Relaxed structures from a DFT study of Si on P's site at the antiphase boundary on (110) in InP (F-43m)

They can include metastable forms and reference structures, such as a clean host or a free molecule. Learned potentials proposed many of the starting structures, and made any amorphous part.

A guest at one site (In96P95Si, charge -1), relaxed in r2SCAN:
192
Lattice="0 11.8138 0 -12.5304 0 0 0 0 33.4291" pbc="T T T"
P -4.177 4.749 0.995
P -8.354 4.759 0.997
P 0.001 4.759 0.997
P -8.354 10.67 0.999
P -4.177 10.677 0.999
P 0 10.67 0.999
In -10.442 3.278 1.085
In -6.27 3.279 1.089
In -2.084 3.279 1.089
In -10.442 9.194 1.083
In -6.263 9.2 1.081
In -2.091 9.199 1.081
In -12.514 0.334 3.092
In -8.37 0.334 3.092
In -4.177 0.337 3.09
In -4.177 6.231 3.077
In -0.007 6.25 3.077
In -8.346 6.25 3.077
P -10.442 1.827 3.178
P -6.271 1.804 3.179
P -2.082 1.804 3.179
P -10.442 7.716 3.168
P -6.254 7.716 3.161
P -2.099 7.716 3.161
P -12.527 4.78 5.132
P -8.357 4.779 5.132
P -4.176 4.758 5.147
P -8.34 10.654 5.149
P -0.013 10.654 5.149
P -4.177 10.669 5.158
In -10.442 3.284 5.335
In -6.279 3.307 5.281
In -2.074 3.307 5.281
In -10.442 9.211 5.275
In -6.262 9.199 5.27
In -2.091 9.199 5.27
In -12.502 0.219 7.307
In -8.38 0.218 7.307
In -4.176 0.192 7.337
In -8.354 6.08 7.326
In -4.177 6.083 7.328
In 0.001 6.08 7.326
Si -10.441 1.732 7.396
P -6.253 1.711 7.351
P -2.098 1.711 7.351
P -10.442 7.623 7.354
P -6.263 7.618 7.358
P -2.091 7.618 7.358
P -6.27 2.701 9.337
P -2.084 2.701 9.337
P -10.441 8.623 9.336
In -8.328 10.151 9.312
In -0.025 10.151 9.311
P -10.442 2.741 9.431
In -12.519 4.243 9.382
In -8.365 4.244 9.382
In -4.177 4.228 9.362
P -6.254 8.592 9.353
P -2.098 8.592 9.353
In -4.176 10.137 9.357
In -10.442 1.142 11.444
In -6.275 1.118 11.413
In -2.078 1.118 11.413
In -10.441 7.043 11.411
In -6.253 7.028 11.433
In -2.099 7.028 11.433
P -12.523 11.466 11.523
P -8.361 11.466 11.524
P -4.176 11.476 11.539
P -8.346 5.583 11.559
P -4.176 5.55 11.552
P -0.006 5.583 11.559
P -6.27 2.614 13.521
P -2.083 2.614 13.521
P -10.442 8.531 13.522
P -6.261 8.534 13.527
P -2.091 8.534 13.527
P -10.442 2.619 13.556
In -12.528 4.096 13.617
In -8.355 4.096 13.617
In -4.176 4.08 13.619
In -8.354 10.009 13.601
In -4.176 10.011 13.615
In 0.001 10.009 13.601
In -10.442 1.144 15.634
In -6.269 1.145 15.614
In -2.084 1.145 15.614
In -10.442 7.055 15.611
In -6.264 7.055 15.614
In -2.089 7.055 15.614
P -8.352 5.58 15.701
P -4.176 5.575 15.696
P -0.001 5.58 15.701
P -8.354 11.48 15.697
P -4.176 11.489 15.701
P 0.001 11.48 15.697
P -10.442 2.626 17.725
P -6.266 2.624 17.711
P -2.087 2.624 17.711
P -10.442 8.529 17.712
P -6.263 8.53 17.713
P -2.09 8.53 17.713
In -8.353 4.102 17.787
In -4.177 4.1 17.783
In 0 4.102 17.787
In -8.353 10.005 17.783
In -4.176 10.008 17.784
In 0 10.005 17.783
In -10.442 1.142 19.793
In -6.266 1.144 19.785
In -2.087 1.144 19.785
In -10.442 7.051 19.786
In -6.264 7.05 19.787
In -2.089 7.05 19.787
P -8.353 5.576 19.889
P -4.177 5.574 19.887
P 0 5.576 19.889
P -8.353 11.481 19.886
P -4.177 11.483 19.886
P 0 11.481 19.886
P -10.442 2.614 21.87
P -6.265 2.613 21.865
P -2.088 2.613 21.865
P -10.442 8.521 21.866
P -6.264 8.521 21.866
P -2.089 8.521 21.866
In -8.353 4.081 21.98
In -4.177 4.08 21.979
In 0 4.081 21.98
In -8.353 9.988 21.979
In -4.177 9.989 21.979
In 0 9.988 21.979
In -10.442 1.289 24.05
In -6.265 1.29 24.047
In -2.088 1.29 24.047
In -10.442 7.197 24.047
In -6.265 7.197 24.047
In -2.089 7.197 24.047
P -8.353 5.658 24.067
P -4.177 5.657 24.067
P 0 5.658 24.067
P -8.353 11.564 24.067
P -4.177 11.565 24.067
P 0 11.564 24.067
In -10.442 3.143 26.082
In -6.266 3.142 26.082
In -2.088 3.142 26.082
P -8.353 4.682 26.06
P -4.177 4.681 26.06
P 0 4.682 26.06
In -10.442 9.05 26.081
In -6.265 9.05 26.081
In -2.089 9.05 26.081
P -8.353 10.588 26.06
P -4.177 10.589 26.06
P 0 10.588 26.06
In -8.353 6.258 28.149
In 0 6.258 28.149
In -8.354 0.35 28.15
In 0 0.35 28.15
In -4.177 0.351 28.151
In -4.177 6.257 28.15
P -10.442 1.818 28.26
P -6.265 1.818 28.262
P -2.088 1.818 28.262
P -10.442 7.725 28.26
P -6.264 7.725 28.261
P -2.089 7.725 28.261
P -8.354 4.764 30.239
P -4.177 4.763 30.241
P 0 4.764 30.239
P -8.353 10.669 30.239
P -4.177 10.671 30.241
P 0 10.669 30.239
In -10.442 3.289 30.34
In -6.266 3.289 30.343
In -2.087 3.289 30.343
In -10.442 9.194 30.343
In -6.264 9.195 30.343
In -2.089 9.195 30.343
In -12.528 0.33 32.343
In -8.356 0.33 32.343
In -4.177 0.336 32.343
In -8.353 6.237 32.344
In -4.177 6.236 32.346
In -0.001 6.237 32.344
P -10.442 1.809 32.409
P -6.268 1.808 32.414
P -2.086 1.808 32.414
P -10.442 7.713 32.414
P -6.264 7.715 32.415
P -2.089 7.715 32.415

A guest at one site (In96P95Si, charge -1), relaxed in r2SCAN:
192
Lattice="0 11.8138 0 -12.5304 0 0 0 0 33.4291" pbc="T T T"
P -8.358 4.756 1.006
P -4.172 4.756 1.006
P 0 4.766 0.97
P -8.341 10.662 0.983
P -4.188 10.662 0.983
P 0 10.667 0.995
In -10.452 3.281 1.092
In -6.265 3.287 1.09
In -2.078 3.281 1.092
In -10.436 9.2 1.074
In -6.265 9.177 1.078
In -2.094 9.199 1.074
In -8.352 0.321 3.069
In -4.178 0.321 3.069
In 0 0.34 3.079
In -8.365 6.241 3.092
In -4.165 6.241 3.092
In 0.001 6.221 3.087
P -10.425 1.79 3.171
P -6.265 1.798 3.173
P -2.105 1.79 3.172
P -10.443 7.729 3.152
P -6.265 7.706 3.171
P -2.086 7.728 3.152
P -8.348 4.751 5.151
P -4.183 4.751 5.151
Si 0 4.781 5.162
P -8.352 10.667 5.152
P -4.178 10.667 5.152
P 0 10.669 5.151
In -10.47 3.311 5.274
In -6.266 3.311 5.263
In -2.061 3.313 5.274
In -10.443 9.196 5.268
In -6.265 9.201 5.269
In -2.087 9.196 5.268
In -8.343 0.176 7.335
In -4.186 0.177 7.335
In 0 0.194 7.325
In -8.368 6.094 7.317
In -4.163 6.094 7.317
In 0 6.125 7.303
P -10.422 1.703 7.36
P -6.265 1.724 7.351
P -2.107 1.704 7.36
P -10.443 7.648 7.385
P -6.265 7.619 7.359
P -2.087 7.648 7.385
P -10.45 2.701 9.341
P -6.265 2.708 9.341
P -2.081 2.701 9.342
In -0.001 4.276 9.339
In -8.363 4.238 9.351
In -4.167 4.238 9.351
P -10.428 8.635 9.369
P -6.265 8.594 9.354
P -2.102 8.635 9.368
In -8.335 10.151 9.374
In -4.195 10.151 9.373
In 0 10.156 9.362
In -10.443 1.135 11.421
In -6.265 1.138 11.426
In -2.087 1.135 11.421
In -10.446 7.034 11.425
In -6.265 7.019 11.427
In -2.084 7.034 11.426
P -8.359 5.562 11.543
P -4.171 5.562 11.543
P 0 5.564 11.557
P -8.35 11.485 11.554
P -4.18 11.485 11.554
P 0 11.481 11.551
P -10.444 2.622 13.53
P -6.265 2.628 13.53
P -2.086 2.622 13.53
P -10.441 8.53 13.529
P -6.265 8.525 13.523
P -2.089 8.53 13.529
In -8.357 4.098 13.618
In -4.173 4.098 13.618
In 0 4.1 13.627
In -8.352 10.004 13.617
In -4.178 10.004 13.618
In 0 10.005 13.617
In -10.442 1.146 15.619
In -6.265 1.148 15.617
In -2.089 1.146 15.619
In -10.442 7.056 15.62
In -6.265 7.054 15.617
In -2.088 7.056 15.62
P -8.354 5.58 15.701
P -4.176 5.58 15.701
P 0 5.581 15.71
P -8.352 11.485 15.702
P -4.178 11.485 15.702
P 0 11.484 15.702
P -10.442 2.624 17.715
P -6.265 2.625 17.713
P -2.088 2.624 17.715
P -10.441 8.533 17.716
P -6.265 8.531 17.714
P -2.089 8.533 17.716
In -8.354 4.101 17.787
In -4.176 4.101 17.787
In 0 4.101 17.792
In -8.353 10.008 17.789
In -4.178 10.008 17.789
In 0 10.008 17.789
In -10.441 1.144 19.789
In -6.265 1.145 19.788
In -2.089 1.144 19.789
In -10.442 7.051 19.789
In -6.265 7.05 19.788
In -2.089 7.051 19.789
P -8.354 5.575 19.888
P -4.177 5.575 19.888
P 0 5.577 19.89
P -8.353 11.483 19.888
P -4.178 11.483 19.888
P 0 11.483 19.889
P -10.442 2.614 21.866
P -6.265 2.615 21.866
P -2.088 2.614 21.867
P -10.441 8.522 21.866
P -6.265 8.52 21.866
P -2.089 8.522 21.866
In -8.354 4.082 21.981
In -4.176 4.082 21.981
In 0 4.081 21.98
In -8.353 9.989 21.981
In -4.177 9.989 21.981
In 0 9.989 21.981
In -10.442 1.291 24.049
In -6.265 1.291 24.049
In -2.089 1.29 24.049
In -10.442 7.197 24.048
In -6.265 7.197 24.049
In -2.088 7.197 24.048
P -8.354 5.657 24.067
P -4.176 5.657 24.067
P 0 5.658 24.062
P -8.353 11.565 24.066
P -4.177 11.565 24.066
P 0 11.565 24.066
In -10.442 3.143 26.083
In -6.265 3.143 26.084
In -2.088 3.143 26.083
P -8.354 4.681 26.06
P -4.176 4.681 26.06
P 0 4.682 26.054
In -6.265 9.049 26.083
In -10.442 9.05 26.081
In -2.089 9.05 26.081
P -8.353 10.588 26.058
P -4.177 10.588 26.058
P 0 10.588 26.058
In 0 6.258 28.141
In -8.352 0.348 28.15
In -4.178 0.349 28.15
In 0 0.348 28.151
In -8.355 6.257 28.152
In -4.175 6.257 28.152
P -10.441 1.814 28.259
P -6.265 1.818 28.261
P -2.089 1.814 28.259
P -10.442 7.726 28.258
P -6.265 7.723 28.261
P -2.088 7.726 28.258
P -8.356 4.762 30.239
P -4.174 4.762 30.239
P 0 4.759 30.219
P -8.351 10.669 30.238
P -4.179 10.669 30.238
P 0 10.668 30.24
In -10.443 3.285 30.341
In -6.265 3.292 30.341
In -2.087 3.285 30.341
In -10.441 9.194 30.342
In -6.265 9.191 30.345
In -2.09 9.194 30.342
In -8.35 0.337 32.339
In -4.18 0.337 32.339
In 0 0.333 32.343
In -8.358 6.231 32.349
In -4.172 6.231 32.349
In 0 6.23 32.324
P -10.441 1.808 32.413
P -6.265 1.816 32.413
P -2.089 1.807 32.413
P -10.443 7.712 32.409
P -6.265 7.701 32.41
P -2.087 7.712 32.409

A guest at one site (In96P95Si, charge -1), relaxed in r2SCAN:
192
Lattice="0 11.8138 0 -12.5304 0 0 0 0 33.4291" pbc="T T T"
P -4.176 4.748 0.997
P -8.353 4.774 0.979
P 0 4.774 0.979
P -8.334 10.643 0.996
P -0.018 10.644 0.996
P -4.176 10.662 1.001
In -10.442 3.277 1.112
In -6.278 3.285 1.092
In -2.075 3.285 1.092
In -10.442 9.198 1.077
In -6.258 9.179 1.068
In -2.094 9.179 1.068
In -12.51 0.337 3.074
In -8.375 0.336 3.074
In -4.177 0.34 3.079
In -8.352 6.235 3.073
In -4.176 6.233 3.074
In -0.001 6.234 3.073
Si -10.442 1.795 3.183
P -6.259 1.791 3.172
P -2.095 1.791 3.173
P -10.442 7.712 3.169
P -6.26 7.709 3.169
P -2.092 7.709 3.169
In -10.442 3.295 5.242
In -6.277 3.306 5.248
In -2.075 3.306 5.249
P -8.352 4.79 5.169
P -4.176 4.762 5.153
P -0.001 4.79 5.169
P -8.333 10.651 5.151
P -4.176 10.665 5.151
P -0.02 10.651 5.151
In -10.442 9.216 5.26
In -6.26 9.193 5.274
In -2.093 9.192 5.274
In -12.513 0.197 7.308
In -8.371 0.196 7.307
In -4.177 0.192 7.318
P -6.27 1.724 7.347
P -2.084 1.724 7.347
In -8.35 6.107 7.334
In -4.177 6.084 7.331
In -0.003 6.107 7.334
P -10.442 1.758 7.37
P -10.442 7.638 7.36
P -6.256 7.628 7.374
P -2.098 7.627 7.374
P -6.27 2.699 9.341
P -2.083 2.7 9.341
P -10.442 2.699 9.377
In -12.524 4.243 9.36
In -8.36 4.243 9.36
In -4.177 4.23 9.358
P -10.442 8.618 9.35
P -6.262 8.622 9.356
P -2.091 8.622 9.355
In -12.528 10.163 9.35
In -8.356 10.163 9.35
In -4.177 10.162 9.362
In -10.442 1.125 11.443
In -6.269 1.128 11.424
In -2.084 1.128 11.423
In -10.442 7.035 11.423
In -6.264 7.036 11.426
In -2.09 7.037 11.426
P -8.352 5.57 11.549
P -4.177 5.565 11.543
P -0.002 5.57 11.549
P -8.354 11.471 11.55
P 0 11.471 11.55
P -4.177 11.481 11.551
P -10.442 2.624 13.538
P -6.266 2.623 13.525
P -2.087 2.623 13.525
P -10.442 8.527 13.527
P -6.263 8.528 13.529
P -2.09 8.528 13.529
In -8.353 4.099 13.621
In -4.177 4.097 13.617
In 0 4.099 13.62
In -8.353 10.001 13.62
In -4.177 10.005 13.619
In -0.001 10.001 13.62
In -10.442 1.147 15.625
In -6.266 1.148 15.618
In -2.088 1.148 15.618
In -10.442 7.054 15.62
In -6.264 7.053 15.621
In -2.089 7.053 15.621
P -8.353 5.579 15.703
P -4.177 5.576 15.701
P 0 5.579 15.703
P -8.353 11.484 15.701
P -4.177 11.486 15.701
P 0 11.484 15.701
P -10.442 2.625 17.717
P -6.265 2.624 17.713
P -2.088 2.624 17.713
P -10.442 8.532 17.714
P -6.264 8.532 17.714
P -2.089 8.532 17.715
In -8.353 4.101 17.79
In -4.177 4.1 17.789
In 0 4.101 17.79
In -8.353 10.007 17.79
In -4.177 10.009 17.79
In 0 10.007 17.79
In -10.442 1.143 19.791
In -6.265 1.144 19.79
In -2.088 1.144 19.79
In -10.442 7.051 19.79
In -6.264 7.051 19.79
In -2.089 7.051 19.79
P -8.353 5.576 19.888
P -4.177 5.575 19.888
P 0 5.576 19.888
P -8.353 11.482 19.888
P -4.177 11.483 19.888
P 0 11.482 19.888
P -10.442 2.615 21.865
P -6.265 2.614 21.867
P -2.088 2.614 21.867
P -10.442 8.522 21.866
P -6.264 8.522 21.866
P -2.089 8.522 21.866
In -8.353 4.082 21.983
In -4.177 4.081 21.984
In 0 4.082 21.983
In -8.353 9.989 21.983
In -4.177 9.99 21.984
In 0 9.989 21.983
In -10.442 1.291 24.048
In -6.266 1.292 24.052
In -2.088 1.292 24.052
P -8.353 5.66 24.065
P -4.177 5.658 24.067
P 0 5.66 24.065
In -10.442 7.199 24.05
In -6.264 7.199 24.05
In -2.089 7.199 24.05
P -8.353 11.565 24.067
P -4.177 11.567 24.067
P 0 11.565 24.067
In -10.442 3.147 26.077
In -6.267 3.145 26.086
In -2.087 3.145 26.086
P -8.354 4.684 26.057
P -4.177 4.682 26.06
P 0 4.685 26.057
In -10.442 9.05 26.086
In -6.264 9.051 26.084
In -2.089 9.05 26.084
P -8.353 10.587 26.058
P -4.177 10.59 26.059
P 0 10.587 26.058
In -12.528 0.348 28.153
In -8.356 0.348 28.153
In -4.177 0.355 28.152
P -10.442 1.817 28.248
In -8.353 6.258 28.153
In -4.177 6.256 28.156
In -0.001 6.258 28.153
P -6.268 1.817 28.26
P -2.085 1.817 28.26
P -10.442 7.725 28.261
P -6.264 7.725 28.26
P -2.09 7.726 28.26
P -4.177 4.748 30.234
P -12.529 4.761 30.236
P -8.355 4.761 30.236
P -8.353 10.672 30.242
P -4.177 10.679 30.24
P 0 10.672 30.242
In -10.442 3.28 30.336
In -6.271 3.282 30.348
In -2.083 3.282 30.348
In -10.442 9.197 30.344
In -6.262 9.203 30.339
In -2.091 9.203 30.339
In -8.346 6.247 32.336
In -4.177 6.222 32.337
In -0.007 6.247 32.336
In -12.518 0.329 32.356
In -8.366 0.329 32.356
In -4.177 0.336 32.351
P -10.442 1.82 32.405
P -6.27 1.804 32.42
P -2.083 1.804 32.42
P -10.442 7.713 32.409
P -6.251 7.709 32.396
P -2.102 7.709 32.396

A guest at one site (In96P95Si, charge -1), relaxed in r2SCAN:
192
Lattice="0 11.8138 0 -12.5304 0 0 0 0 33.4291" pbc="T T T"
P -8.346 4.743 1
P -4.181 4.743 1
Si -12.529 4.755 0.991
P -8.351 10.659 0.999
P -4.178 10.66 0.999
P 0.001 10.664 1.001
In -10.465 3.291 1.08
In -6.264 3.292 1.074
In -2.062 3.291 1.078
In -10.443 9.181 1.077
In -6.264 9.184 1.075
In -2.086 9.181 1.076
In 0.001 6.234 3.045
In -8.347 0.32 3.082
In -4.182 0.321 3.082
In 0 0.34 3.075
In -8.364 6.242 3.061
In -4.163 6.242 3.061
P -10.423 1.785 3.178
P -6.265 1.802 3.17
P -2.105 1.786 3.178
P -10.441 7.728 3.192
P -6.264 7.704 3.173
P -2.088 7.729 3.193
P -8.358 4.767 5.146
P -4.171 4.767 5.146
In -10.455 3.304 5.247
In -2.074 3.305 5.247
P 0.001 4.789 5.168
P -8.338 10.672 5.169
P -4.191 10.673 5.168
P 0.001 10.676 5.156
In -6.264 3.307 5.252
In -10.433 9.22 5.266
In -6.264 9.193 5.265
In -2.096 9.22 5.266
In -8.35 0.2 7.331
In -4.179 0.2 7.331
In 0.001 0.196 7.324
In -8.36 6.092 7.32
In -4.168 6.093 7.321
In 0.001 6.097 7.341
P -10.441 1.733 7.354
P -6.264 1.738 7.357
P -2.088 1.733 7.354
P -10.442 7.637 7.359
P -6.264 7.62 7.359
P -2.086 7.638 7.359
P -10.443 2.704 9.35
P -2.086 2.704 9.349
P -6.264 8.61 9.345
P -6.264 2.713 9.35
In -8.357 4.246 9.36
In -4.172 4.246 9.36
In 0.001 4.247 9.371
P -10.44 8.615 9.351
P -2.089 8.615 9.351
In -8.352 10.154 9.359
In -4.177 10.154 9.359
In 0.001 10.154 9.357
In -10.441 1.127 11.427
In -6.264 1.13 11.426
In -2.088 1.127 11.427
In -10.442 7.036 11.428
In -6.264 7.035 11.426
In -2.087 7.036 11.428
P -8.353 5.569 11.547
P -4.175 5.569 11.547
P -8.351 11.475 11.548
P -4.177 11.475 11.548
P 0.001 11.474 11.548
P 0.001 5.569 11.557
P -10.441 2.621 13.527
P -6.264 2.622 13.527
P -2.088 2.621 13.527
P -10.441 8.53 13.528
P -6.264 8.528 13.527
P -2.088 8.53 13.528
In -8.353 4.097 13.62
In -4.175 4.097 13.62
In 0.001 4.096 13.626
In -8.352 10.004 13.621
In -4.177 10.004 13.621
In 0.001 10.004 13.621
In -10.441 1.147 15.621
In -6.264 1.148 15.621
In -2.088 1.147 15.621
In -10.441 7.054 15.621
In -6.264 7.053 15.621
In -2.088 7.054 15.621
P -8.353 5.577 15.701
P -4.176 5.577 15.701
P 0.001 5.578 15.703
P -8.352 11.485 15.701
P -4.177 11.485 15.701
P 0.001 11.485 15.701
P -10.441 2.624 17.713
P -6.264 2.625 17.713
P -2.088 2.624 17.713
P -10.441 8.532 17.713
P -6.264 8.53 17.713
P -2.088 8.532 17.713
In -8.353 4.1 17.791
In -4.176 4.1 17.791
In 0.001 4.1 17.791
In -8.352 10.007 17.791
In -4.177 10.007 17.791
In 0.001 10.008 17.791
In -10.44 1.143 19.792
In -6.264 1.145 19.792
In -2.088 1.143 19.792
In -6.264 7.05 19.792
In -10.441 7.051 19.791
In -2.088 7.051 19.791
P -8.353 5.575 19.888
P -4.176 5.575 19.888
P 0.001 5.576 19.885
P -8.352 11.482 19.887
P -4.177 11.482 19.887
P 0.001 11.483 19.887
P -10.441 2.613 21.866
P -6.264 2.615 21.867
P -2.088 2.613 21.866
P -10.44 8.522 21.864
P -6.264 8.52 21.866
P -2.088 8.523 21.864
In -8.353 4.082 21.986
In -4.175 4.082 21.986
In 0.001 4.08 21.979
In -8.352 9.989 21.985
In -4.177 9.989 21.985
In 0.001 9.989 21.985
In -10.441 1.291 24.054
In -6.264 1.293 24.054
In -2.087 1.291 24.054
P -8.354 5.66 24.067
P -4.175 5.66 24.067
P 0.001 5.66 24.053
In -10.442 7.201 24.051
In -6.264 7.199 24.054
In -2.086 7.201 24.051
P -8.352 11.566 24.065
P -4.177 11.566 24.065
P 0.001 11.565 24.066
P 0.001 4.685 26.044
In -10.444 3.144 26.087
In -6.264 3.149 26.085
In -2.085 3.144 26.087
P -8.355 4.681 26.058
P -4.173 4.682 26.058
In -10.44 9.052 26.087
In -6.264 9.05 26.089
In -2.088 9.052 26.087
P -8.352 10.59 26.058
P -4.177 10.591 26.058
P 0.001 10.59 26.059
In -8.349 0.358 28.149
In -4.179 0.359 28.149
In 0.001 6.252 28.14
In 0.001 0.355 28.155
In -8.358 6.25 28.16
In -4.17 6.251 28.16
P -10.44 1.82 28.262
P -6.264 1.828 28.261
P -2.088 1.821 28.262
P -10.442 7.723 28.258
P -6.264 7.71 28.256
P -2.086 7.724 28.258
P -8.359 4.759 30.25
P -4.171 4.759 30.249
P 0 4.77 30.216
P -12.529 10.671 30.236
P -8.339 10.665 30.222
P -4.189 10.664 30.222
In -10.433 9.206 30.335
In -6.264 9.179 30.337
In -2.094 9.206 30.336
In -10.453 3.285 30.356
In -6.265 3.292 30.352
In -2.077 3.285 30.357
In -8.349 0.318 32.329
In -4.181 0.317 32.33
In 0.001 0.338 32.342
P -10.423 1.785 32.414
P -6.264 1.798 32.416
P -2.106 1.784 32.414
In -12.528 6.224 32.352
In -8.366 6.24 32.356
In -4.162 6.239 32.355
P -10.442 7.731 32.394
P -6.264 7.704 32.413
P -2.086 7.729 32.394
